Relaxed structures from a DFT study of Mg on Co's site at the basal ⟨a⟩ edge dislocation in Co (P63/mmc)

They can include metastable forms and reference structures, such as a clean host or a free molecule. Learned potentials proposed many of the starting structures, and made any amorphous part.

The defect in the dipole's cell (Co743Mg, net moment 1232.1 μB), relaxed in RPBE with the first 506 atoms held:
744
Lattice="39.1538 0 0 0.0682 24.4975 2.1788 0 0 8.7151" pbc="T T T"
Co 9.427 5.296 0.511
Co 12.111 5.293 0.528
Co 4.012 5.225 0.642
Co 6.728 5.303 0.561
Co 14.832 5.261 0.603
Co 38.115 0.956 0.746
Co 1.569 1.085 0.725
Co 17.309 1.12 0.718
Co 4.181 1.202 0.7
Co 14.694 1.227 0.691
Co 6.795 1.272 0.68
Co 9.428 1.291 0.673
Co 12.07 1.279 0.676
Co 25.227 4.828 0.71
Co 27.77 4.785 0.712
Co 30.311 4.782 0.713
Co 32.853 4.818 0.712
Co 22.678 4.904 0.705
Co 35.397 4.888 0.71
Co 20.113 5.01 0.694
Co 37.952 4.985 0.704
Co 1.378 5.101 0.686
Co 17.511 5.135 0.667
Co 35.516 0.841 0.763
Co 5.88 9.446 0.857
Co 10.704 9.447 0.927
Co 8.297 9.457 0.914
Co 13.114 9.45 0.887
Co 8.098 3.301 1.234
Co 10.758 3.294 1.22
Co 2.815 3.167 1.345
Co 16.056 3.208 1.316
Co 5.452 3.277 1.287
Co 13.414 3.287 1.257
Co 34.178 2.823 1.438
Co 36.756 2.914 1.421
Co 0.197 3.033 1.391
Co 18.688 3.068 1.37
Co 26.546 6.84 1.409
Co 29.05 6.818 1.407
Co 31.555 6.834 1.409
Co 24.046 6.899 1.417
Co 34.058 6.886 1.416
Co 21.556 6.989 1.432
Co 36.555 6.968 1.428
Co 39.034 7.077 1.449
Co 33.972 10.98 1.388
Co 36.426 11.074 1.426
Co 36.335 15.195 1.408
Co 19.091 7.109 1.463
Co 2.326 7.209 1.496
Co 16.668 7.256 1.538
Co 19.27 11.233 1.478
Co 38.873 11.199 1.466
Co 2.159 11.333 1.507
Co 16.831 11.371 1.524
Co 38.774 15.333 1.453
Co 2.073 15.455 1.482
Co 4.541 15.55 1.504
Co 16.923 15.485 1.489
Co 7.018 15.61 1.521
Co 9.498 15.634 1.53
Co 11.977 15.621 1.527
Co 14.454 15.571 1.511
Co 4.726 7.351 1.606
Co 4.603 11.448 1.552
Co 7.053 11.51 1.598
Co 9.497 11.519 1.625
Co 11.937 11.513 1.614
Co 14.385 11.471 1.573
Co 7.105 7.394 1.748
Co 14.284 7.38 1.679
Co 9.499 7.357 1.81
Co 11.901 7.366 1.789
Co 8.084 5.301 2.708
Co 10.768 5.293 2.689
Co 13.466 5.29 2.739
Co 2.685 5.163 2.847
Co 16.184 5.202 2.819
Co 5.364 5.279 2.782
Co 24.104 8.946 2.848
Co 26.58 8.887 2.831
Co 29.059 8.865 2.824
Co 31.539 8.88 2.83
Co 34.017 8.931 2.846
Co 36.408 13.135 2.837
Co 36.248 17.255 2.838
Co 36.815 0.895 2.934
Co 0.264 1.021 2.915
Co 2.875 1.147 2.892
Co 5.487 1.244 2.867
Co 16.001 1.18 2.883
Co 8.109 1.286 2.854
Co 10.75 1.288 2.852
Co 13.384 1.26 2.861
Co 26.499 4.802 2.89
Co 29.041 4.779 2.891
Co 31.582 4.795 2.891
Co 34.124 4.849 2.89
Co 23.953 4.862 2.887
Co 36.673 4.933 2.886
Co 0.084 5.042 2.875
Co 21.398 4.954 2.88
Co 18.818 5.07 2.862
Co 21.639 9.041 2.872
Co 36.488 9.019 2.867
Co 38.945 9.135 2.894
Co 19.189 9.169 2.905
Co 2.234 9.27 2.934
Co 38.848 13.268 2.879
Co 2.138 13.397 2.919
Co 16.854 13.429 2.932
Co 38.682 17.392 2.898
Co 2 17.507 2.923
Co 4.494 17.596 2.936
Co 14.507 17.618 2.94
Co 6.996 17.656 2.944
Co 9.501 17.681 2.947
Co 12.005 17.668 2.946
Co 1.774 21.559 2.94
Co 4.356 21.657 2.92
Co 6.929 21.723 2.91
Co 12.077 21.736 2.91
Co 14.652 21.68 2.919
Co 9.502 21.751 2.907
Co 16.754 9.315 2.956
Co 4.665 9.403 2.997
Co 14.325 9.43 3.032
Co 4.591 13.5 2.958
Co 14.402 13.522 2.971
Co 7.047 13.562 2.987
Co 9.499 13.581 2.998
Co 11.949 13.57 2.994
Co 38.328 21.434 2.974
Co 9.501 9.449 3.107
Co 7.091 9.462 3.068
Co 11.908 9.45 3.091
Co 6.774 3.299 3.437
Co 9.428 3.297 3.399
Co 12.088 3.293 3.412
Co 1.503 3.099 3.549
Co 17.375 3.14 3.523
Co 4.133 3.23 3.496
Co 14.736 3.26 3.465
Co 32.892 2.789 3.622
Co 35.466 2.864 3.609
Co 19.995 3.001 3.57
Co 38.051 2.971 3.586
Co 27.798 6.824 3.586
Co 30.302 6.821 3.586
Co 22.799 6.94 3.602
Co 25.295 6.865 3.591
Co 32.807 6.855 3.591
Co 35.308 6.923 3.6
Co 20.319 7.046 3.622
Co 37.798 7.02 3.615
Co 1.109 7.141 3.646
Co 32.744 10.949 3.552
Co 35.2 11.022 3.585
Co 37.65 11.134 3.625
Co 37.553 15.265 3.612
Co 0.845 15.397 3.647
Co 3.142 19.59 3.646
Co 15.861 19.616 3.647
Co 5.689 19.667 3.643
Co 8.231 19.712 3.642
Co 10.772 19.718 3.642
Co 13.314 19.685 3.644
Co 36.955 23.383 3.635
Co 0.411 23.512 3.613
Co 3.012 23.633 3.595
Co 5.606 23.722 3.579
Co 13.402 23.739 3.573
Co 15.998 23.662 3.589
Co 8.2 23.768 3.565
Co 10.802 23.773 3.561
Co 17.873 7.18 3.671
Co 3.531 7.281 3.721
Co 0.939 11.266 3.665
Co 18.051 11.304 3.68
Co 3.38 11.396 3.708
Co 15.61 11.429 3.727
Co 3.305 15.506 3.672
Co 15.69 15.533 3.68
Co 5.779 15.585 3.692
Co 8.258 15.627 3.706
Co 10.738 15.632 3.709
Co 13.216 15.601 3.699
Co 37.147 19.369 3.677
Co 0.583 19.487 3.654
Co 15.473 7.331 3.782
Co 5.828 11.487 3.755
Co 8.277 11.519 3.794
Co 10.717 11.517 3.803
Co 13.16 11.499 3.775
Co 5.916 7.396 3.861
Co 13.095 7.382 3.925
Co 8.299 7.373 3.97
Co 10.701 7.354 3.988
Co 6.728 5.302 4.919
Co 9.427 5.296 4.868
Co 12.111 5.294 4.886
Co 14.694 1.227 5.049
Co 6.795 1.272 5.037
Co 9.428 1.291 5.031
Co 12.07 1.279 5.034
Co 1.378 5.101 5.043
Co 17.511 5.135 5.024
Co 4.011 5.226 4.999
Co 14.831 5.261 4.96
Co 25.342 8.911 5.017
Co 27.82 8.871 5.004
Co 30.299 8.868 5.004
Co 32.779 8.901 5.016
Co 22.87 8.989 5.038
Co 35.254 8.971 5.035
Co 35.186 13.076 4.993
Co 37.628 13.2 5.037
Co 35.516 0.841 5.121
Co 38.115 0.956 5.104
Co 1.569 1.085 5.083
Co 17.309 1.12 5.075
Co 4.181 1.202 5.058
Co 25.227 4.828 5.067
Co 27.77 4.785 5.07
Co 30.311 4.782 5.07
Co 32.853 4.818 5.07
Co 22.678 4.904 5.063
Co 35.397 4.888 5.068
Co 20.113 5.01 5.052
Co 37.952 4.985 5.061
Co 20.412 9.102 5.065
Co 37.719 9.074 5.058
Co 1.014 9.201 5.09
Co 17.97 9.241 5.106
Co 3.45 9.34 5.14
Co 0.915 13.334 5.078
Co 18.077 13.368 5.088
Co 3.363 13.453 5.117
Co 15.628 13.481 5.131
Co 37.459 17.326 5.054
Co 0.76 17.452 5.092
Co 3.245 17.555 5.109
Co 5.744 17.63 5.119
Co 13.257 17.647 5.123
Co 15.755 17.58 5.113
Co 8.248 17.673 5.125
Co 10.753 17.679 5.126
Co 0.477 21.499 5.134
Co 3.067 21.612 5.108
Co 15.941 21.639 5.106
Co 5.642 21.695 5.093
Co 8.215 21.742 5.087
Co 10.789 21.749 5.087
Co 13.364 21.713 5.092
Co 5.88 9.446 5.214
Co 15.539 9.382 5.171
Co 13.114 9.45 5.245
Co 5.819 13.536 5.153
Co 8.274 13.576 5.174
Co 10.724 13.579 5.176
Co 13.175 13.552 5.164
Co 37.018 21.367 5.176
Co 10.704 9.447 5.285
Co 8.297 9.457 5.272
Co 5.452 3.278 5.645
Co 8.099 3.301 5.591
Co 10.759 3.294 5.577
Co 13.414 3.287 5.615
Co 0.197 3.033 5.748
Co 18.688 3.068 5.727
Co 2.815 3.167 5.703
Co 16.056 3.208 5.674
Co 33.972 10.98 5.746
Co 6.902 23.75 5.75
Co 9.5 23.775 5.739
Co 12.103 23.761 5.744
Co 34.178 2.823 5.795
Co 36.756 2.914 5.778
Co 26.546 6.84 5.767
Co 29.05 6.818 5.765
Co 31.555 6.834 5.767
Co 24.046 6.899 5.774
Co 34.058 6.886 5.774
Co 21.556 6.989 5.789
Co 36.555 6.968 5.786
Co 19.091 7.109 5.82
Co 39.034 7.077 5.806
Co 36.426 11.074 5.784
Co 19.27 11.233 5.835
Co 38.873 11.199 5.823
Co 36.335 15.195 5.766
Co 38.774 15.333 5.81
Co 2.073 15.455 5.839
Co 16.923 15.485 5.847
Co 38.447 19.429 5.842
Co 1.865 19.542 5.828
Co 4.416 19.633 5.823
Co 6.96 19.694 5.821
Co 9.501 19.72 5.82
Co 12.043 19.706 5.822
Co 14.587 19.655 5.824
Co 35.649 23.324 5.827
Co 38.261 23.447 5.803
Co 1.712 23.575 5.783
Co 17.298 23.608 5.777
Co 4.309 23.683 5.766
Co 14.7 23.706 5.76
Co 2.326 7.209 5.854
Co 16.668 7.256 5.895
Co 2.159 11.333 5.865
Co 4.603 11.448 5.91
Co 16.831 11.371 5.882
Co 14.385 11.471 5.93
Co 4.541 15.55 5.861
Co 7.018 15.61 5.879
Co 9.498 15.634 5.888
Co 11.977 15.621 5.884
Co 14.454 15.571 5.869
Co 4.726 7.352 5.964
Co 14.284 7.38 6.036
Co 7.053 11.51 5.956
Co 9.497 11.519 5.982
Co 11.937 11.513 5.972
Co 7.105 7.393 6.106
Co 11.901 7.366 6.147
Co 9.498 7.357 6.167
Co 10.768 5.293 7.047
Co 5.364 5.28 7.14
Co 8.084 5.301 7.065
Co 13.467 5.29 7.097
Co 2.875 1.147 7.249
Co 5.487 1.244 7.225
Co 16.001 1.18 7.24
Co 8.109 1.286 7.211
Co 10.75 1.288 7.21
Co 13.385 1.26 7.218
Co 26.499 4.802 7.247
Co 29.041 4.779 7.249
Co 31.582 4.795 7.249
Co 34.124 4.849 7.248
Co 23.953 4.862 7.244
Co 36.673 4.933 7.244
Co 0.084 5.042 7.233
Co 21.398 4.954 7.237
Co 18.818 5.07 7.22
Co 2.685 5.163 7.205
Co 16.184 5.202 7.176
Co 24.104 8.946 7.205
Co 26.58 8.887 7.188
Co 29.059 8.865 7.181
Co 31.539 8.88 7.188
Co 34.017 8.931 7.204
Co 21.639 9.041 7.229
Co 36.488 9.019 7.225
Co 36.408 13.135 7.194
Co 38.848 13.268 7.237
Co 36.248 17.255 7.195
Co 36.815 0.895 7.292
Co 0.264 1.021 7.273
Co 38.945 9.135 7.252
Co 19.189 9.169 7.262
Co 2.234 9.27 7.291
Co 16.754 9.314 7.314
Co 2.138 13.397 7.276
Co 16.854 13.429 7.289
Co 4.591 13.5 7.315
Co 14.402 13.522 7.328
Co 7.047 13.562 7.345
Co 38.682 17.392 7.256
Co 2 17.507 7.28
Co 4.494 17.596 7.293
Co 14.507 17.618 7.297
Co 6.996 17.656 7.302
Co 9.501 17.681 7.305
Co 12.005 17.668 7.304
Co 38.328 21.434 7.332
Co 1.774 21.558 7.298
Co 4.356 21.658 7.278
Co 6.929 21.723 7.268
Co 12.077 21.736 7.267
Co 14.652 21.68 7.276
Co 9.502 21.751 7.265
Co 4.665 9.403 7.354
Co 14.325 9.43 7.389
Co 7.091 9.461 7.426
Co 11.908 9.45 7.449
Co 9.499 13.581 7.356
Co 11.949 13.57 7.351
Co 9.501 9.449 7.464
Co 6.773 3.299 7.794
Co 9.428 3.296 7.756
Co 12.088 3.293 7.769
Co 14.736 3.26 7.823
Co 19.995 3.001 7.927
Co 38.051 2.971 7.944
Co 1.503 3.099 7.906
Co 17.375 3.14 7.881
Co 4.133 3.23 7.853
Co 27.798 6.824 7.944
Co 30.302 6.821 7.944
Co 25.295 6.865 7.948
Co 32.807 6.855 7.948
Co 32.744 10.949 7.909
Co 35.2 11.022 7.943
Co 5.605 23.722 7.937
Co 13.402 23.739 7.93
Co 15.998 23.662 7.947
Co 8.2 23.768 7.922
Co 10.802 23.773 7.919
Co 32.892 2.789 7.979
Co 35.466 2.864 7.967
Co 22.799 6.94 7.959
Co 35.308 6.923 7.958
Co 20.319 7.046 7.98
Co 37.798 7.02 7.973
Co 1.109 7.141 8.003
Co 17.873 7.18 8.028
Co 37.65 11.134 7.982
Co 0.939 11.266 8.022
Co 18.051 11.304 8.037
Co 37.553 15.265 7.969
Co 0.845 15.397 8.005
Co 3.305 15.506 8.03
Co 15.69 15.532 8.037
Co 5.779 15.585 8.049
Co 37.147 19.368 8.035
Co 0.583 19.487 8.012
Co 3.142 19.59 8.003
Co 15.861 19.616 8.005
Co 5.689 19.667 8
Co 8.231 19.712 7.999
Co 10.772 19.718 8
Co 13.314 19.685 8.001
Co 36.955 23.383 7.993
Co 0.411 23.512 7.971
Co 3.012 23.633 7.953
Co 3.531 7.281 8.078
Co 15.473 7.33 8.139
Co 3.38 11.396 8.066
Co 15.61 11.429 8.085
Co 5.828 11.487 8.112
Co 13.16 11.5 8.132
Co 8.258 15.627 8.063
Co 10.738 15.632 8.067
Co 13.216 15.601 8.056
Co 5.916 7.397 8.218
Co 8.276 11.519 8.152
Co 10.717 11.517 8.16
Co 8.298 7.372 8.327
Co 10.701 7.354 8.346
Co 13.095 7.382 8.282
Co 35.186 13.076 9.35
Co 25.342 8.911 9.374
Co 27.82 8.871 9.362
Co 30.299 8.868 9.361
Co 32.779 8.901 9.373
Co 22.87 8.989 9.395
Co 35.254 8.971 9.392
Co 20.412 9.102 9.423
Co 37.719 9.074 9.416
Co 1.014 9.201 9.448
Co 37.628 13.2 9.395
Co 0.915 13.334 9.435
Co 18.077 13.368 9.446
Co 37.459 17.326 9.411
Co 0.76 17.452 9.449
Co 5.642 21.695 9.45
Co 8.215 21.742 9.444
Co 10.789 21.749 9.444
Co 13.364 21.713 9.449
Co 17.97 9.241 9.464
Co 3.45 9.34 9.498
Co 15.539 9.382 9.529
Co 3.363 13.453 9.475
Co 5.819 13.536 9.511
Co 15.628 13.481 9.489
Co 8.274 13.576 9.531
Co 10.724 13.579 9.534
Co 13.175 13.551 9.521
Co 3.245 17.555 9.466
Co 5.744 17.63 9.477
Co 13.257 17.647 9.48
Co 15.755 17.58 9.471
Co 8.248 17.673 9.482
Co 10.753 17.679 9.484
Co 37.018 21.367 9.533
Co 0.477 21.499 9.492
Co 3.066 21.612 9.465
Co 15.941 21.639 9.463
Co 1.712 23.575 10.14
Co 17.298 23.608 10.134
Co 4.309 23.683 10.124
Co 6.902 23.75 10.108
Co 14.7 23.706 10.117
Co 9.5 23.776 10.097
Co 12.103 23.761 10.102
Co 38.447 19.429 10.2
Co 1.865 19.542 10.185
Co 4.416 19.632 10.18
Co 6.96 19.694 10.178
Co 9.501 19.72 10.178
Co 12.043 19.706 10.179
Co 14.587 19.655 10.181
Co 35.649 23.324 10.184
Co 38.261 23.447 10.16
Co 19.919 0.993 0.738
Co 27.726 0.727 0.788
Co 30.332 0.733 0.79
Co 25.123 0.773 0.773
Co 32.927 0.766 0.778
Co 22.523 0.873 0.756
Co 33.907 15.072 1.344
Co 29.031 2.747 1.446
Co 23.881 2.838 1.43
Co 26.456 2.77 1.442
Co 31.606 2.768 1.446
Co 21.294 2.942 1.408
Co 26.615 10.93 1.364
Co 29.067 10.912 1.358
Co 31.518 10.928 1.365
Co 24.16 10.992 1.395
Co 21.71 11.1 1.436
Co 24.25 15.098 1.355
Co 21.818 15.226 1.42
Co 19.379 15.365 1.46
Co 26.702 16.977 2.576
Co 31.474 17.102 2.594
Co 29.072 17.167 2.563
Co 29.076 12.965 2.732
Co 33.853 17.123 2.719
Co 24.336 17.162 2.743
Co 24.175 13.038 2.796
Co 26.631 12.97 2.756
Co 31.515 12.981 2.751
Co 33.964 13.029 2.792
Co 21.737 13.166 2.845
Co 23.828 0.822 2.947
Co 34.221 0.798 2.949
Co 21.226 0.926 2.928
Co 18.615 1.057 2.908
Co 19.299 13.302 2.888
Co 21.919 17.285 2.851
Co 19.478 17.423 2.902
Co 17.001 17.533 2.926
Co 17.227 21.59 2.933
Co 26.424 0.743 2.961
Co 29.026 0.73 2.973
Co 31.628 0.742 2.965
Co 22.419 21.344 2.999
Co 25.017 21.301 3.045
Co 35.707 21.302 3.02
Co 19.816 21.471 2.958
Co 30.444 21.207 3.116
Co 33.074 21.21 3.075
Co 27.817 21.26 3.114
Co 27.881 15.011 3.448
Co 30.279 15.042 3.44
Co 27.842 10.916 3.539
Co 30.292 10.915 3.539
Co 25.459 15.015 3.493
Co 32.694 15.039 3.488
Co 25.17 2.8 3.617
Co 27.743 2.754 3.625
Co 30.319 2.754 3.625
Co 22.589 2.887 3.599
Co 22.933 11.041 3.594
Co 25.387 10.955 3.557
Co 20.489 11.166 3.635
Co 35.12 15.128 3.557
Co 23.038 15.162 3.566
Co 20.602 15.298 3.621
Co 21.199 23.422 3.625
Co 18.595 23.549 3.606
Co 18.154 15.427 3.654
Co 34.506 19.246 3.729
Co 23.55 19.269 3.694
Co 20.98 19.401 3.667
Co 18.407 19.517 3.651
Co 26.445 23.215 3.664
Co 29.108 23.217 3.682
Co 31.737 23.227 3.677
Co 23.806 23.306 3.654
Co 34.347 23.278 3.66
Mg 26.354 19.185 3.752
Co 29.181 19.207 3.847
Co 31.794 19.19 3.809
Co 30.29 17.127 4.745
Co 27.898 17.085 4.759
Co 32.672 17.093 4.828
Co 27.852 12.964 4.922
Co 30.293 12.972 4.915
Co 32.738 12.997 4.949
Co 25.482 17.016 4.864
Co 25.404 12.995 4.958
Co 22.955 13.095 4.998
Co 20.517 13.233 5.046
Co 23.119 17.223 4.987
Co 35.048 17.184 4.965
Co 30.329 0.728 5.148
Co 25.129 0.772 5.135
Co 32.926 0.764 5.135
Co 22.526 0.866 5.114
Co 19.92 0.991 5.096
Co 20.7 17.358 5.061
Co 18.241 17.481 5.094
Co 18.521 21.532 5.123
Co 27.722 0.727 5.15
Co 23.779 21.246 5.216
Co 34.391 21.245 5.225
Co 21.128 21.404 5.157
Co 29.088 21.195 5.312
Co 31.751 21.198 5.279
Co 26.426 21.254 5.32
Co 29.081 15.036 5.614
Co 31.486 15.032 5.64
Co 26.615 10.931 5.725
Co 29.068 10.912 5.717
Co 31.518 10.927 5.722
Co 26.674 15.016 5.651
Co 24.24 15.075 5.714
Co 33.907 15.071 5.702
Co 29.031 2.747 5.803
Co 23.881 2.838 5.787
Co 26.456 2.773 5.801
Co 31.606 2.767 5.802
Co 21.295 2.941 5.764
Co 24.158 10.992 5.753
Co 21.71 11.1 5.793
Co 21.818 15.228 5.776
Co 19.378 15.365 5.818
Co 19.691 19.461 5.835
Co 17.132 19.569 5.827
Co 33.041 23.242 5.848
Co 22.516 23.349 5.813
Co 25.127 23.25 5.844
Co 19.899 23.483 5.792
Co 33.149 19.203 5.949
Co 22.282 19.337 5.862
Co 35.837 19.306 5.877
Co 27.776 23.213 5.856
Co 30.417 23.212 5.856
Co 24.955 19.185 5.999
Co 30.463 19.193 6.018
Co 27.813 19.189 6.063
Co 26.687 17.128 6.944
Co 29.093 17.12 6.915
Co 31.484 17.108 6.954
Co 26.628 12.975 7.118
Co 29.072 12.971 7.092
Co 31.514 12.98 7.108
Co 33.963 13.029 7.15
Co 24.302 17.105 7.108
Co 33.859 17.12 7.078
Co 24.179 13.041 7.159
Co 21.736 13.162 7.201
Co 19.298 13.301 7.246
Co 21.913 17.288 7.212
Co 26.425 0.747 7.321
Co 29.029 0.723 7.33
Co 31.631 0.742 7.32
Co 23.823 0.817 7.302
Co 34.222 0.798 7.306
Co 21.222 0.928 7.282
Co 18.613 1.058 7.264
Co 19.474 17.422 7.26
Co 17 17.533 7.284
Co 19.818 21.471 7.315
Co 17.228 21.59 7.29
Co 33.075 21.21 7.43
Co 22.438 21.334 7.355
Co 35.708 21.302 7.377
Co 25.088 21.213 7.453
Co 27.754 21.202 7.507
Co 30.426 21.201 7.473
Co 27.875 15.035 7.797
Co 30.282 15.038 7.803
Co 32.695 15.04 7.846
Co 27.842 10.916 7.896
Co 30.292 10.917 7.897
Co 25.387 10.955 7.914
Co 23.028 15.146 7.931
Co 25.463 15.05 7.852
Co 35.122 15.127 7.916
Co 25.169 2.8 7.974
Co 27.744 2.754 7.982
Co 30.319 2.753 7.982
Co 22.589 2.887 7.956
Co 22.933 11.043 7.952
Co 20.489 11.165 7.993
Co 20.599 15.297 7.978
Co 18.153 15.427 8.012
Co 20.982 19.402 8.022
Co 18.408 19.517 8.009
Co 26.446 23.216 8.032
Co 29.095 23.212 8.032
Co 31.733 23.222 8.032
Co 23.819 23.301 8.002
Co 34.346 23.277 8.017
Co 21.204 23.417 7.979
Co 18.596 23.548 7.963
Co 34.505 19.246 8.086
Co 23.604 19.26 8.059
Co 26.384 19.206 8.159
Co 29.112 19.196 8.19
Co 31.794 19.195 8.166
Co 27.883 17.121 9.085
Co 30.281 17.129 9.105
Co 25.511 17.123 9.197
Co 32.668 17.097 9.185
Co 25.399 13 9.313
Co 27.857 12.967 9.276
Co 30.293 12.976 9.275
Co 32.738 12.997 9.306
Co 23.119 17.208 9.344
Co 35.047 17.183 9.324
Co 22.956 13.099 9.361
Co 20.518 13.232 9.403
Co 20.701 17.359 9.419
Co 18.241 17.481 9.452
Co 21.116 21.409 9.51
Co 18.519 21.533 9.479
Co 31.761 21.204 9.633
Co 34.393 21.246 9.582
Co 23.725 21.286 9.558
Co 26.42 21.167 9.698
Co 29.123 21.208 9.658
Co 26.671 15.006 9.984
Co 29.078 15.05 9.977
Co 31.487 15.032 9.996
Co 24.868 19.229 10.204
Co 22.265 19.338 10.212
Co 35.837 19.306 10.234
Co 19.689 19.461 10.193
Co 17.131 19.569 10.185
Co 27.773 23.207 10.202
Co 30.42 23.216 10.215
Co 33.043 23.245 10.206
Co 25.126 23.254 10.184
Co 22.506 23.361 10.173
Co 19.897 23.485 10.15
Co 27.849 19.204 10.298
Co 33.151 19.207 10.305
Co 30.471 19.202 10.362
